Relaxed structures from a DFT study of Al on Ge's site in GeO2 (P3121)

They can include metastable forms and reference structures, such as a clean host or a free molecule. Learned potentials proposed many of the starting structures, and made any amorphous part.

A periodic cell (1 Al, 41 Ge and 84 O atoms, net moment 1 μB), relaxed in DD-r2SCAN (33.9% exact exchange):
126
Lattice="-2.4979 4.3265 -11.2657 12.4895 -4.3265 0 -9.9916 -8.653 0" pbc="T T T"
Ge -3.641 -6.269 -11.253
Ge 1.366 -6.293 -11.261
Ge -1.13 -1.965 -11.248
Ge 3.818 -1.963 -11.241
Al -3.505 2.501 -11.132
O -6.763 -0.438 -10.757
O -9.23 -4.769 -10.744
O 0.758 -4.775 -10.731
O -4.263 -4.743 -10.75
O -1.732 -0.454 -10.715
O 3.227 -0.44 -10.725
O 8.221 -0.372 -10.704
O -3.75 1.269 -9.98
O 1.264 -7.366 -9.915
O -3.782 -7.308 -9.885
O -6.234 -3.015 -9.91
O -1.235 -3.048 -9.907
O 3.736 -3.048 -9.908
O 1.245 1.302 -9.919
Ge -10.222 -4.338 -9.399
Ge -5.231 -4.314 -9.386
Ge -0.226 -4.336 -9.382
Ge 4.763 -4.331 -9.389
Ge -2.768 0.01 -9.405
Ge 2.244 0.014 -9.376
Ge 7.233 0.042 -9.388
O -6.244 -5.601 -8.856
O -1.23 -5.628 -8.852
O 3.768 -5.628 -8.856
O -3.729 -1.317 -8.862
O 1.255 -1.292 -8.852
O 6.212 -1.252 -8.86
O -1.248 3.025 -8.881
O 5.758 -3.872 -8.059
O -1.812 -8.193 -7.995
O -9.243 -3.898 -8.046
O -4.245 -3.889 -8.033
O 0.765 -3.891 -8.04
O -1.78 0.442 -8.043
O 3.235 0.46 -8.037
Ge -6.133 -6.678 -7.512
Ge -1.143 -6.694 -7.497
Ge 3.863 -6.709 -7.514
Ge -3.62 -2.373 -7.507
Ge 1.375 -2.372 -7.51
Ge 6.364 -2.344 -7.538
Ge -1.147 1.951 -7.528
O -4.516 -6.911 -6.974
O 0.479 -6.936 -6.973
O -7.006 -2.608 -6.977
O 2.999 -2.585 -6.984
O 7.988 -2.566 -7.008
O 0.478 1.733 -6.996
O -2.009 -2.614 -6.947
O 0.49 -10.381 -6.174
O 2.985 -6.08 -6.168
O -7.017 -6.048 -6.167
O -2.009 -6.037 -6.153
O -4.505 -1.742 -6.161
O 0.497 -1.744 -6.163
O 5.506 -1.748 -6.162
Ge 8.855 -1.942 -5.655
Ge -8.64 -6.293 -5.646
Ge -3.629 -6.287 -5.634
Ge 1.363 -6.299 -5.636
Ge 6.361 -6.288 -5.64
Ge -1.118 -1.968 -5.619
Ge 3.882 -1.954 -5.64
O -1.742 -9.086 -5.096
O 3.23 -9.108 -5.105
O -4.253 -4.772 -5.101
O 0.749 -4.775 -5.12
O 5.742 -4.776 -5.106
O -1.728 -0.44 -5.107
O 3.286 -0.424 -5.123
O -8.733 -7.376 -4.305
O -3.736 -7.355 -4.282
O 1.256 -7.361 -4.278
O -6.228 -3.022 -4.274
O 3.768 -3.027 -4.291
O 8.749 -3.031 -4.311
O -1.209 -3.013 -4.242
Ge 2.253 -8.663 -3.754
Ge -2.731 -8.647 -3.75
Ge -5.256 -4.346 -3.771
Ge -0.201 -4.328 -3.751
Ge 4.764 -4.321 -3.757
Ge 9.782 -4.29 -3.776
Ge 2.278 -0.009 -3.784
O 1.312 -1.34 -3.297
O 1.251 -9.954 -3.215
O -6.25 -5.629 -3.221
O -1.223 -5.607 -3.218
O 3.757 -5.611 -3.223
O 8.799 -5.611 -3.236
O 6.258 -1.287 -3.22
O -6.752 -8.219 -2.417
O -1.748 -8.2 -2.405
O 3.251 -8.213 -2.418
O -4.264 -3.885 -2.416
O 0.788 -3.891 -2.412
O 5.77 -3.886 -2.42
O 10.738 -3.881 -2.403
Ge 1.358 -11.016 -1.855
Ge -6.135 -6.71 -1.875
Ge -1.125 -6.687 -1.873
Ge 3.854 -6.694 -1.883
Ge 1.395 -2.355 -1.894
Ge 6.37 -2.366 -1.876
Ge -3.754 -2.341 -1.903
O -4.51 -6.922 -1.35
O 3.023 -2.599 -1.37
O 2.984 -11.237 -1.345
O 0.489 -6.924 -1.33
O 5.481 -6.913 -1.35
O -2.053 -2.583 -1.28
O 7.993 -2.586 -1.347
O 0.492 -1.672 -0.635
O 0.48 -10.372 -0.52
O -7.004 -6.072 -0.53
O 2.991 -6.08 -0.523
O 7.947 -6.06 -0.52
O -2.021 -6.034 -0.547
O 5.499 -1.746 -0.521
Ge -3.635 -6.284 -0.004
Ge 3.869 -1.962 -0.011

A periodic cell (1 Al, 41 Ge and 84 O atoms, charge -1), relaxed in DD-r2SCAN (33.9% exact exchange):
126
Lattice="-2.4979 4.3265 -11.2657 12.4895 -4.3265 0 -9.9916 -8.653 0" pbc="T T T"
Ge -3.63 -6.29 -11.246
Ge -1.14 -1.951 -11.244
O 3.246 -0.446 -10.751
O -9.22 -4.774 -10.73
O -4.255 -4.762 -10.742
O 0.757 -4.783 -10.729
O -6.761 -0.448 -10.74
O -1.744 -0.446 -10.708
O 8.238 -0.398 -10.749
O 1.271 -7.366 -9.914
O -3.749 -7.327 -9.879
O -1.237 -3.051 -9.914
O -6.24 -3.031 -9.917
O 3.753 -3.028 -9.93
O -3.736 1.333 -9.907
O 1.259 1.289 -9.929
Ge -10.223 -4.343 -9.393
Ge -5.23 -4.321 -9.388
Ge -0.23 -4.337 -9.385
Ge 4.761 -4.312 -9.39
Ge 2.267 -0.001 -9.403
Ge 7.278 0.004 -9.425
Ge -2.776 0.051 -9.399
O -6.238 -5.608 -8.852
O -1.233 -5.625 -8.85
O -3.733 -1.296 -8.868
O 1.267 -1.295 -8.866
O 6.227 -1.251 -8.852
O 3.752 -5.6 -8.85
O -1.226 3.031 -8.836
O -9.233 -3.879 -8.051
O 3.245 0.448 -8.051
O -1.785 -8.21 -8.017
O -4.247 -3.879 -8.04
O 0.759 -3.884 -8.042
O 5.745 -3.864 -8.046
O -1.756 0.424 -8.033
Ge -6.131 -6.691 -7.512
Ge -1.145 -6.707 -7.506
Ge 3.861 -6.689 -7.516
Ge -3.623 -2.356 -7.523
Ge 1.369 -2.363 -7.516
Ge 6.371 -2.341 -7.534
Ge -1.142 1.936 -7.507
O -4.517 -6.912 -6.963
O 0.48 -6.923 -6.974
O -7.006 -2.58 -6.985
O -2.009 -2.601 -6.976
O 2.99 -2.585 -6.984
O 7.98 -2.588 -6.977
O 0.482 1.716 -6.97
O -7.016 -6.063 -6.169
O -2.012 -6.055 -6.159
O 2.981 -6.072 -6.164
O -4.504 -1.738 -6.168
O 0.488 -1.728 -6.176
O 5.496 -1.737 -6.167
O 10.482 -1.748 -6.155
Ge -8.633 -6.299 -5.63
Ge -3.631 -6.28 -5.625
Ge 1.358 -6.288 -5.631
Ge 6.367 -6.288 -5.635
Ge -1.131 -1.96 -5.635
Ge 3.876 -1.956 -5.641
Ge 8.858 -1.967 -5.631
O -1.737 -9.1 -5.091
O 3.239 -9.11 -5.097
O -4.247 -4.766 -5.091
O 0.746 -4.772 -5.103
O 5.746 -4.776 -5.098
O -1.754 -0.448 -5.104
O 3.261 -0.439 -5.11
O -8.725 -7.371 -4.281
O -3.732 -7.361 -4.281
O 1.256 -7.365 -4.284
O -6.247 -3.044 -4.297
O -1.229 -3.038 -4.294
O 3.767 -3.035 -4.298
O 8.74 -3.047 -4.29
Ge 2.255 -8.66 -3.75
Ge 4.764 -4.324 -3.752
Ge 9.741 -4.345 -3.754
Ge 2.267 -0.019 -3.757
Ge -2.724 -8.65 -3.749
Ge -5.227 -4.315 -3.74
Ge -0.214 -4.311 -3.737
O 1.25 -9.945 -3.214
O -6.233 -5.617 -3.226
O -1.223 -5.61 -3.219
O 3.754 -5.611 -3.218
O 8.738 -5.635 -3.233
O 1.284 -1.324 -3.248
O 6.262 -1.287 -3.213
O -6.736 -8.213 -2.415
O -1.74 -8.198 -2.407
O 3.242 -8.204 -2.41
O -4.258 -3.877 -2.393
O 0.803 -3.889 -2.42
O 5.755 -3.879 -2.411
O 10.731 -3.877 -2.422
Ge 1.351 -11.029 -1.867
Ge -6.128 -6.695 -1.883
Ge -1.125 -6.681 -1.872
Ge 3.853 -6.688 -1.871
Ge -3.565 -2.375 -1.865
Ge 6.37 -2.366 -1.868
Ge 1.363 -2.353 -1.844
O 2.98 -11.237 -1.353
O -1.975 -2.569 -1.36
O 3.024 -2.587 -1.386
O -4.508 -6.921 -1.346
O 0.491 -6.916 -1.331
O 5.473 -6.922 -1.35
O 7.991 -2.588 -1.339
O 7.98 -6.056 -0.555
O -4.495 -10.394 -0.519
O 0.482 -10.371 -0.529
O -7.009 -6.073 -0.536
O -2.012 -6.067 -0.526
O 2.982 -6.067 -0.52
O 0.533 -1.724 -0.52
Ge 3.86 -10.628 -0.001
Ge -3.633 -6.284 0.001
Ge 6.375 -6.285 -0.02
Ge 3.861 -1.967 -0.017
Al -1.107 -1.919 -0.001

The perfect supercell (42 Ge and 84 O atoms), relaxed in r2SCAN:
126
Lattice="-2.4937 4.3191 -11.3492 12.4683 -4.3191 0 -9.9746 -8.6383 0" pbc="T T T"
O -9.225 -4.72 -10.839
O -4.238 -4.72 -10.839
O 0.749 -4.721 -10.839
O -6.732 -0.401 -10.839
O -1.744 -0.401 -10.839
O 3.243 -0.401 -10.839
O 8.231 -0.401 -10.839
O -3.768 -7.329 -9.967
O 1.219 -7.329 -9.967
O -6.262 -3.009 -9.967
O -1.275 -3.01 -9.967
O 3.713 -3.009 -9.967
O -3.768 1.31 -9.967
O 1.219 1.31 -9.967
Ge -10.219 -4.319 -9.457
Ge -5.232 -4.319 -9.457
Ge -0.245 -4.319 -9.457
Ge 4.743 -4.319 -9.457
Ge -2.738 0 -9.457
Ge 2.249 0 -9.457
Ge 7.237 0 -9.457
O -6.262 -5.629 -8.947
O -1.274 -5.629 -8.947
O 3.713 -5.628 -8.947
O -3.768 -1.309 -8.947
O 1.219 -1.309 -8.947
O 6.206 -1.309 -8.947
O -1.275 3.01 -8.947
O -1.744 -8.237 -8.075
O -9.225 -3.918 -8.076
O -4.238 -3.917 -8.076
O 0.749 -3.918 -8.076
O 5.737 -3.917 -8.075
O -1.744 0.402 -8.075
O 3.243 0.402 -8.076
Ge -6.112 -6.69 -7.566
Ge -1.125 -6.69 -7.566
Ge 3.862 -6.69 -7.566
Ge -3.619 -2.371 -7.566
Ge 1.369 -2.371 -7.566
Ge 6.356 -2.371 -7.566
Ge -1.125 1.948 -7.566
O -4.463 -6.927 -7.056
O 0.524 -6.927 -7.056
O -6.957 -2.608 -7.056
O -1.969 -2.608 -7.056
O 3.018 -2.608 -7.056
O 8.005 -2.607 -7.056
O 0.524 1.712 -7.056
O 0.524 -10.349 -6.184
O -6.957 -6.03 -6.184
O -1.969 -6.03 -6.184
O 3.018 -6.031 -6.184
O -4.463 -1.711 -6.184
O 0.524 -1.711 -6.184
O 5.512 -1.711 -6.184
Ge -8.606 -6.267 -5.674
Ge -3.618 -6.267 -5.674
Ge 1.369 -6.267 -5.674
Ge 6.356 -6.267 -5.674
Ge -1.125 -1.948 -5.674
Ge 3.862 -1.948 -5.674
Ge 8.85 -1.948 -5.674
O -1.744 -9.04 -5.164
O 3.243 -9.04 -5.164
O -4.238 -4.721 -5.164
O 0.75 -4.721 -5.164
O 5.737 -4.721 -5.164
O -1.744 -0.401 -5.164
O 3.243 -0.402 -5.164
O -8.755 -7.329 -4.293
O -3.768 -7.329 -4.292
O 1.219 -7.329 -4.292
O -6.262 -3.01 -4.293
O -1.275 -3.01 -4.293
O 3.713 -3.01 -4.293
O 8.7 -3.009 -4.293
Ge -2.738 -8.638 -3.783
Ge 2.249 -8.638 -3.783
Ge -5.232 -4.319 -3.783
Ge -0.244 -4.319 -3.783
Ge 4.743 -4.319 -3.783
Ge 9.73 -4.319 -3.783
Ge 2.249 0 -3.783
O 1.219 -9.948 -3.273
O -6.262 -5.629 -3.273
O -1.274 -5.629 -3.273
O 3.713 -5.629 -3.272
O 8.7 -5.629 -3.273
O 1.219 -1.309 -3.273
O 6.207 -1.309 -3.273
O -6.731 -8.237 -2.401
O -1.744 -8.237 -2.401
O 3.243 -8.237 -2.401
O -4.238 -3.917 -2.401
O 0.749 -3.918 -2.401
O 5.737 -3.917 -2.401
O 10.724 -3.917 -2.401
Ge 1.369 -11.009 -1.891
Ge -6.112 -6.69 -1.891
Ge -1.125 -6.69 -1.891
Ge 3.862 -6.69 -1.891
Ge -3.619 -2.371 -1.891
Ge 1.369 -2.371 -1.891
Ge 6.356 -2.371 -1.891
O 3.018 -11.246 -1.382
O -4.463 -6.927 -1.382
O 0.524 -6.927 -1.382
O 5.512 -6.927 -1.382
O -1.969 -2.607 -1.382
O 3.018 -2.608 -1.382
O 8.005 -2.608 -1.382
O -4.463 -10.35 -0.509
O 0.524 -10.35 -0.509
O -6.957 -6.031 -0.509
O -1.969 -6.03 -0.509
O 3.018 -6.031 -0.509
O 8.005 -6.03 -0.509
O 0.524 -1.711 -0.509
Ge -1.125 -10.586 0
Ge 3.862 -10.586 0
Ge -3.619 -6.267 0
Ge 1.369 -6.267 0.001
Ge 6.356 -6.267 0
Ge -1.125 -1.948 0
Ge 3.862 -1.948 0

A periodic cell (1 Al, 41 Ge and 84 O atoms, net moment 1 μB), relaxed in r2SCAN:
126
Lattice="-2.4937 4.3191 -11.3492 12.4683 -4.3191 0 -9.9746 -8.6383 0" pbc="T T T"
Ge -3.627 -6.253 -11.346
Ge 3.844 -1.95 -11.348
Al -3.565 2.465 -11.347
O -9.214 -4.72 -10.847
O -4.245 -4.701 -10.844
O 0.748 -4.721 -10.839
O -6.736 -0.396 -10.843
O -1.732 -0.416 -10.834
O 3.225 -0.403 -10.844
O 8.251 -0.365 -10.767
O -3.804 -7.301 -9.958
O 1.225 -7.326 -9.97
O -6.264 -2.998 -9.962
O -1.272 -3.016 -9.96
O 3.701 -3.013 -9.968
O -3.758 1.294 -10.04
O 1.215 1.316 -9.966
Ge -10.215 -4.32 -9.472
Ge -5.235 -4.311 -9.456
Ge -0.241 -4.325 -9.453
Ge 4.741 -4.316 -9.459
Ge -2.748 -0.017 -9.472
Ge 2.243 0.005 -9.456
Ge 7.217 0.032 -9.449
O -3.769 -1.326 -8.951
O -1.279 3.012 -8.962
O -6.27 -5.616 -8.945
O -1.273 -5.631 -8.941
O 3.716 -5.629 -8.947
O 1.215 -1.306 -8.944
O 6.174 -1.278 -8.942
O -9.227 -3.923 -8.084
O -4.239 -3.92 -8.071
O 0.759 -3.921 -8.076
O 5.742 -3.906 -8.086
O -1.782 0.423 -8.083
O 3.242 0.409 -8.079
O -1.805 -8.214 -8.028
Ge -6.117 -6.682 -7.568
Ge 3.861 -6.697 -7.57
Ge -3.618 -2.376 -7.558
Ge 1.374 -2.372 -7.567
Ge 6.349 -2.352 -7.58
Ge -1.134 1.961 -7.573
Ge -1.138 -6.682 -7.55
O -4.47 -6.914 -7.051
O 0.513 -6.935 -7.053
O -6.959 -2.615 -7.055
O 3.025 -2.601 -7.059
O 8.007 -2.585 -7.084
O 0.511 1.705 -7.063
O -1.969 -2.606 -7.042
O 0.518 -10.343 -6.188
O -6.97 -6.025 -6.19
O -1.974 -6.002 -6.172
O 3.015 -6.04 -6.188
O -4.467 -1.708 -6.183
O 0.528 -1.712 -6.187
O 5.524 -1.72 -6.174
Ge -8.617 -6.272 -5.681
Ge -3.623 -6.256 -5.67
Ge 1.366 -6.271 -5.678
Ge 6.351 -6.267 -5.675
Ge -1.115 -1.951 -5.663
Ge 3.87 -1.944 -5.675
Ge 8.841 -1.946 -5.684
O -1.744 -9.041 -5.155
O 3.225 -9.047 -5.172
O -4.245 -4.711 -5.158
O 0.745 -4.722 -5.178
O 5.731 -4.72 -5.17
O -1.73 -0.399 -5.159
O 3.266 -0.388 -5.176
O -8.758 -7.337 -4.302
O -3.77 -7.322 -4.291
O 1.215 -7.325 -4.291
O -6.263 -3 -4.285
O -1.255 -3.002 -4.271
O 3.716 -3.006 -4.294
O 8.689 -3.026 -4.314
Ge -2.744 -8.634 -3.78
Ge 2.238 -8.642 -3.786
Ge -5.241 -4.317 -3.778
Ge -0.221 -4.32 -3.777
Ge 4.744 -4.315 -3.783
Ge 9.737 -4.313 -3.785
Ge 2.26 -0.001 -3.799
O 1.208 -9.95 -3.272
O -6.268 -5.629 -3.274
O -1.264 -5.62 -3.266
O 3.714 -5.625 -3.275
O 8.734 -5.646 -3.27
O 1.262 -1.342 -3.319
O 6.199 -1.303 -3.269
O -6.736 -8.236 -2.406
O -1.752 -8.23 -2.399
O 3.24 -8.24 -2.411
O -4.25 -3.923 -2.39
O 0.794 -3.929 -2.413
O 5.753 -3.919 -2.41
O 10.713 -3.911 -2.392
Ge 1.359 -11.002 -1.882
Ge -6.116 -6.692 -1.893
Ge -1.126 -6.687 -1.889
Ge 3.858 -6.694 -1.899
Ge -3.631 -2.379 -1.878
Ge 1.403 -2.37 -1.904
Ge 6.36 -2.369 -1.892
O 3.012 -11.237 -1.387
O -4.467 -6.928 -1.381
O 0.519 -6.941 -1.375
O 5.505 -6.935 -1.385
O 3.057 -2.622 -1.397
O 8.014 -2.593 -1.391
O -1.99 -2.597 -1.311
O 0.544 -1.679 -0.582
O -4.447 -10.356 -0.499
O 0.518 -10.334 -0.503
O -6.959 -6.03 -0.512
O -1.975 -6.019 -0.511
O 3.018 -6.043 -0.511
O 7.983 -6.018 -0.516
Ge 3.86 -10.586 -0.004
Ge -3.623 -6.264 -0.001
Ge 1.372 -6.283 0.001
Ge 3.872 -1.951 -0.005

A periodic cell (1 Al, 41 Ge and 84 O atoms, charge -1), relaxed in r2SCAN:
126
Lattice="-2.4937 4.3191 -11.3492 12.4683 -4.3191 0 -9.9746 -8.6383 0" pbc="T T T"
Ge -3.619 -6.27 -11.33
Ge -1.133 -1.94 -11.327
O 3.239 -0.405 -10.854
O -9.198 -4.722 -10.831
O -4.247 -4.714 -10.845
O 0.757 -4.733 -10.833
O -6.747 -0.405 -10.844
O -1.738 -0.405 -10.812
O 8.229 -0.365 -10.844
O 1.233 -7.334 -9.963
O -6.266 -3.006 -9.966
O -1.273 -3.028 -9.962
O 3.71 -3.004 -9.98
O -3.758 1.348 -9.966
O 1.221 1.307 -9.976
O -3.778 -7.297 -9.932
Ge -10.214 -4.336 -9.463
Ge -5.231 -4.314 -9.457
Ge -0.239 -4.33 -9.454
Ge 4.743 -4.305 -9.459
Ge 2.252 -0.001 -9.471
Ge 7.257 0.004 -9.496
Ge -2.782 0.051 -9.468
O -3.762 -1.315 -8.958
O 1.226 -1.312 -8.954
O -6.266 -5.617 -8.941
O -1.267 -5.637 -8.941
O 3.71 -5.611 -8.94
O 6.18 -1.268 -8.942
O -1.263 3.006 -8.929
O -1.784 -8.236 -8.052
O -9.219 -3.914 -8.083
O -4.239 -3.914 -8.074
O 0.76 -3.919 -8.077
O 5.738 -3.898 -8.082
O -1.752 0.383 -8.071
O 3.241 0.406 -8.086
Ge -6.116 -6.688 -7.568
Ge -1.139 -6.705 -7.56
Ge 3.86 -6.686 -7.57
Ge -3.611 -2.362 -7.579
Ge 1.372 -2.369 -7.57
Ge 6.367 -2.345 -7.591
Ge -1.135 1.925 -7.564
O -6.958 -2.598 -7.061
O -1.969 -2.62 -7.051
O 3.021 -2.603 -7.06
O 8.004 -2.606 -7.053
O -4.474 -6.922 -7.041
O 0.514 -6.932 -7.049
O 0.517 1.695 -7.049
O 0.525 -10.36 -6.178
O -6.968 -6.031 -6.189
O -1.974 -6.023 -6.181
O 3.012 -6.038 -6.184
O -4.46 -1.713 -6.19
O 0.523 -1.704 -6.195
O 5.524 -1.713 -6.188
Ge -8.613 -6.279 -5.672
Ge -3.621 -6.26 -5.667
Ge 1.36 -6.267 -5.672
Ge 6.361 -6.269 -5.677
Ge 8.849 -1.955 -5.672
Ge -1.124 -1.949 -5.676
Ge 3.876 -1.945 -5.682
O 3.235 -9.051 -5.16
O -1.732 -9.042 -5.152
O -4.24 -4.716 -5.154
O 0.745 -4.721 -5.165
O 5.737 -4.726 -5.163
O -1.747 -0.405 -5.165
O 3.257 -0.398 -5.171
O -8.748 -7.339 -4.29
O -3.763 -7.328 -4.289
O 1.217 -7.331 -4.291
O -6.273 -3.018 -4.304
O -1.265 -3.013 -4.299
O 3.724 -3.01 -4.306
O 8.691 -3.022 -4.297
Ge -2.731 -8.635 -3.777
Ge 2.241 -8.645 -3.779
Ge -5.228 -4.307 -3.767
Ge -0.224 -4.302 -3.763
Ge 4.746 -4.318 -3.781
Ge 9.716 -4.338 -3.782
Ge 2.252 -0.019 -3.786
O 1.212 -9.949 -3.265
O -6.26 -5.627 -3.275
O -1.258 -5.62 -3.268
O 3.712 -5.622 -3.267
O 8.689 -5.645 -3.279
O 1.247 -1.343 -3.296
O 6.213 -1.304 -3.263
O -6.725 -8.239 -2.409
O -1.738 -8.226 -2.4
O 3.237 -8.233 -2.403
O -4.249 -3.913 -2.386
O 0.803 -3.923 -2.412
O 5.75 -3.916 -2.407
O 10.716 -3.914 -2.413
Ge 1.353 -11.017 -1.882
Ge -6.112 -6.692 -1.897
Ge -1.118 -6.679 -1.886
Ge 3.851 -6.687 -1.886
Ge -3.553 -2.381 -1.879
Ge 1.365 -2.355 -1.855
Ge 6.364 -2.372 -1.884
O 3.01 -11.239 -1.387
O -4.465 -6.93 -1.38
O 0.525 -6.927 -1.365
O 5.498 -6.935 -1.385
O -1.941 -2.581 -1.383
O 3.052 -2.604 -1.417
O 8.013 -2.603 -1.376
O -4.453 -10.357 -0.499
O 0.515 -10.327 -0.512
O -6.962 -6.04 -0.515
O -1.973 -6.033 -0.506
O 3.012 -6.037 -0.499
O 8 -6.023 -0.535
O 0.559 -1.7 -0.506
Ge 3.859 -10.601 -0.001
Ge -3.621 -6.264 0
Ge 6.368 -6.267 -0.02
Ge 3.86 -1.955 -0.017
Al -1.1 -1.907 -0.001

The perfect supercell (42 Ge and 84 O atoms), relaxed in HSEsol:
126
Lattice="-2.4967 4.3243 -11.2902 12.4833 -4.3243 0 -9.9866 -8.6487 0" pbc="T T T"
O -9.237 -4.752 -10.77
O -4.244 -4.752 -10.77
O 0.75 -4.752 -10.77
O -6.74 -0.428 -10.77
O -1.747 -0.428 -10.77
O 3.247 -0.428 -10.77
O 8.24 -0.428 -10.77
O -3.75 -7.35 -9.928
O 1.244 -7.35 -9.928
O -6.247 -3.026 -9.928
O -1.253 -3.026 -9.928
O 3.74 -3.026 -9.928
O -3.75 1.298 -9.928
O 1.243 1.298 -9.928
Ge -10.222 -4.324 -9.408
Ge -5.229 -4.324 -9.408
Ge -0.236 -4.324 -9.408
Ge 4.758 -4.324 -9.408
Ge -2.733 0 -9.408
Ge 2.261 0 -9.408
Ge 7.254 0 -9.408
O -6.246 -5.623 -8.888
O -1.253 -5.622 -8.888
O 3.74 -5.622 -8.888
O -3.75 -1.298 -8.888
O 1.244 -1.298 -8.888
O 6.237 -1.298 -8.888
O -1.253 3.026 -8.888
O -1.747 -8.22 -8.046
O -9.236 -3.896 -8.046
O -4.243 -3.896 -8.046
O 0.75 -3.896 -8.046
O 5.743 -3.896 -8.046
O -1.747 0.428 -8.046
O 3.247 0.428 -8.046
Ge -6.124 -6.69 -7.526
Ge -1.131 -6.69 -7.526
Ge 3.863 -6.69 -7.526
Ge -3.627 -2.366 -7.526
Ge 1.366 -2.366 -7.526
Ge 6.359 -2.366 -7.526
Ge -1.131 1.958 -7.526
O -4.491 -6.922 -7.007
O 0.502 -6.922 -7.007
O -6.987 -2.597 -7.007
O -1.994 -2.597 -7.007
O 2.999 -2.597 -7.007
O 7.992 -2.597 -7.007
O 0.502 1.726 -7.006
O 0.502 -10.376 -6.164
O -6.987 -6.051 -6.164
O -1.994 -6.051 -6.164
O 2.999 -6.051 -6.164
O -4.491 -1.727 -6.164
O 0.503 -1.726 -6.164
O 5.496 -1.727 -6.164
Ge -8.621 -6.283 -5.644
Ge -3.628 -6.282 -5.645
Ge 1.366 -6.283 -5.645
Ge 6.359 -6.282 -5.645
Ge -1.131 -1.958 -5.645
Ge 3.862 -1.958 -5.645
Ge 8.856 -1.958 -5.645
O -1.747 -9.077 -5.125
O 3.247 -9.077 -5.125
O -4.244 -4.752 -5.125
O 0.75 -4.752 -5.125
O 5.743 -4.752 -5.125
O -1.746 -0.428 -5.125
O 3.247 -0.428 -5.125
O -8.743 -7.35 -4.282
O 1.243 -7.35 -4.283
O -3.75 -7.35 -4.283
O -6.247 -3.026 -4.283
O -1.253 -3.026 -4.283
O 3.74 -3.026 -4.283
O 8.733 -3.026 -4.283
Ge -2.733 -8.648 -3.763
Ge 2.261 -8.649 -3.763
Ge -5.229 -4.324 -3.763
Ge -0.236 -4.324 -3.763
Ge 4.758 -4.324 -3.763
Ge 9.751 -4.324 -3.763
Ge 2.261 0 -3.763
O 1.244 -9.947 -3.243
O -6.246 -5.623 -3.243
O -1.253 -5.622 -3.243
O 3.74 -5.623 -3.243
O 8.734 -5.623 -3.244
O 1.244 -1.298 -3.243
O 6.236 -1.298 -3.243
O -6.74 -8.221 -2.401
O -1.747 -8.221 -2.401
O 3.246 -8.22 -2.401
O -4.244 -3.896 -2.401
O 0.75 -3.896 -2.401
O 5.743 -3.896 -2.401
O 10.736 -3.896 -2.401
Ge 1.366 -11.015 -1.881
Ge -6.124 -6.69 -1.881
Ge -1.131 -6.69 -1.881
Ge 3.862 -6.69 -1.881
Ge -3.627 -2.366 -1.882
Ge 1.366 -2.366 -1.881
Ge 6.359 -2.366 -1.881
O 2.999 -11.246 -1.362
O -4.491 -6.922 -1.362
O 0.503 -6.922 -1.362
O 5.496 -6.922 -1.362
O -1.994 -2.598 -1.362
O 2.999 -2.598 -1.362
O 7.992 -2.597 -1.362
O -4.491 -10.376 -0.519
O 0.502 -10.375 -0.519
O -6.987 -6.051 -0.519
O -1.994 -6.051 -0.519
O 2.999 -6.051 -0.519
O 7.992 -6.051 -0.519
O 0.502 -1.727 -0.519
Ge -1.131 -10.607 0
Ge 3.863 -10.607 0.001
Ge -3.627 -6.282 0
Ge 1.366 -6.282 0
Ge 6.359 -6.282 0
Ge -1.131 -1.958 0
Ge 3.863 -1.958 0
